Relaxed structures from a DFT study of gaseous OsS; name: osmium monosulfide

They can include metastable forms and fragments. An ion may have rearranged or come apart. Learned potentials proposed many of the starting structures.

The neutral form of OsS (1 Os and 1 S atoms, quintet), relaxed in ωB97X-D3(BJ):
2
pbc="F F F"
Os 0.462 0.908 0.175
S -0.462 -0.908 -0.175

The cation of OsS (1 Os and 1 S atoms, charge +1, sextet), relaxed in ωB97X-D3(BJ):
2
pbc="F F F"
Os 0.484 0.909 0.165
S -0.484 -0.909 -0.165

The anion of OsS (1 Os and 1 S atoms, charge -1, quartet), relaxed in ωB97X-D3(BJ):
2
pbc="F F F"
Os 0.492 0.905 0.193
S -0.492 -0.905 -0.193
